Relaxed surfaces of CuScO2 (P63/mmc)

Miller indices refer to the conventional cell with roughly a = 3.2 Å, c = 11.4 Å. A slab's termination, or an adsorbate's site, needn't be the most stable one. Unless it was free, the lattice is the bulk crystal's, which may come from another functional.

A (10-10) slab (8 Cu, 16 O and 8 Sc atoms), relaxed in r2SCAN:
32
Lattice="3.2161 0 0 0 11.3509 0 0 0 25.1124" pbc="T T F"
O 0 6.698 7.536
O 0 10.328 7.536
Cu 0 8.513 7.59
Sc 1.608 5.896 8.421
Sc 1.608 11.13 8.421
O 0 1.019 9.267
O 0 4.656 9.267
Cu 0 2.838 9.387
O 1.608 6.687 10.292
Cu 1.608 8.513 10.277
O 1.608 10.339 10.292
Sc 0 0.097 11.159
Sc 0 5.579 11.159
O 1.608 1.023 12.127
Cu 1.608 2.838 12.126
O 1.608 4.653 12.127
O 0 6.698 12.985
Cu 0 8.513 12.986
O 0 10.328 12.985
Sc 1.608 5.772 13.953
Sc 1.608 11.254 13.953
O 0 1.011 14.821
Cu 0 2.838 14.835
O 0 4.664 14.821
Cu 1.608 8.513 15.726
O 1.608 6.695 15.846
O 1.608 10.332 15.846
Sc 0 0.221 16.691
Sc 0 5.455 16.691
Cu 1.608 2.838 17.522
O 1.608 1.023 17.576
O 1.608 4.652 17.576

A (21-30) slab (20 Cu, 40 O and 20 Sc atoms), relaxed in r2SCAN:
80
Lattice="8.509 0 0 0 11.3509 0 0 0 25.0762" pbc="T T F"
O 0.695 6.694 7.495
O 0.695 10.332 7.495
Cu 0.659 8.513 7.57
Sc 2.365 5.691 8.004
Sc 2.365 11.335 8.004
O 4.037 1.041 8.16
O 4.037 4.635 8.16
Cu 4.004 2.838 8.254
O 6.113 6.723 8.611
O 6.113 10.303 8.611
Cu 6.17 8.513 8.696
Sc 7.913 5.977 8.915
Sc 7.913 11.049 8.915
O 1.152 1.015 9.216
O 1.152 4.661 9.216
Cu 1.229 2.838 9.327
O 3.023 6.691 9.589
Cu 2.981 8.513 9.649
O 3.023 10.335 9.589
Sc 4.914 0.087 9.769
Sc 4.914 5.588 9.769
O 6.762 1.02 10.192
O 6.762 4.655 10.192
Cu 6.788 2.838 10.262
O 0.042 6.703 10.686
Cu 0.042 8.513 10.673
O 0.042 10.324 10.686
Sc 1.847 0.077 11.013
Sc 1.847 5.598 11.013
O 3.67 1.021 11.318
Cu 3.646 2.838 11.295
O 3.67 4.654 11.318
O 5.482 6.68 11.629
Cu 5.481 8.513 11.595
O 5.482 10.347 11.629
Sc 7.253 0.047 12.032
Sc 7.253 5.629 12.032
O 0.604 1.022 12.388
Cu 0.606 2.838 12.387
O 0.604 4.653 12.388
O 2.435 6.698 12.688
Cu 2.433 8.513 12.689
O 2.435 10.329 12.688
Sc 4.295 5.722 13.044
Sc 4.295 11.304 13.044
O 6.065 1.004 13.447
O 6.065 4.671 13.447
Cu 6.067 2.838 13.481
O 7.878 6.696 13.758
Cu 7.901 8.513 13.781
O 7.878 10.33 13.758
Sc 1.192 5.752 14.063
Sc 1.192 11.274 14.063
O 2.997 1.027 14.391
Cu 2.997 2.838 14.403
O 2.997 4.648 14.391
Cu 4.76 8.513 14.814
O 4.786 6.696 14.884
O 4.786 10.331 14.884
Sc 6.634 5.763 15.307
Sc 6.634 11.264 15.307
Cu 0.058 2.838 15.428
O 0.016 1.016 15.488
O 0.016 4.66 15.488
Cu 1.809 8.513 15.749
O 1.887 6.69 15.86
O 1.887 10.336 15.86
Sc 3.635 0.302 16.162
Sc 3.635 5.374 16.162
Cu 5.378 2.838 16.38
O 5.435 1.047 16.465
O 5.435 4.628 16.465
Cu 7.544 8.513 16.822
O 7.511 6.716 16.916
O 7.511 10.31 16.916
Sc 0.674 0.015 17.072
Sc 0.674 5.66 17.072
Cu 2.38 2.838 17.506
O 2.344 1.019 17.581
O 2.344 4.657 17.581
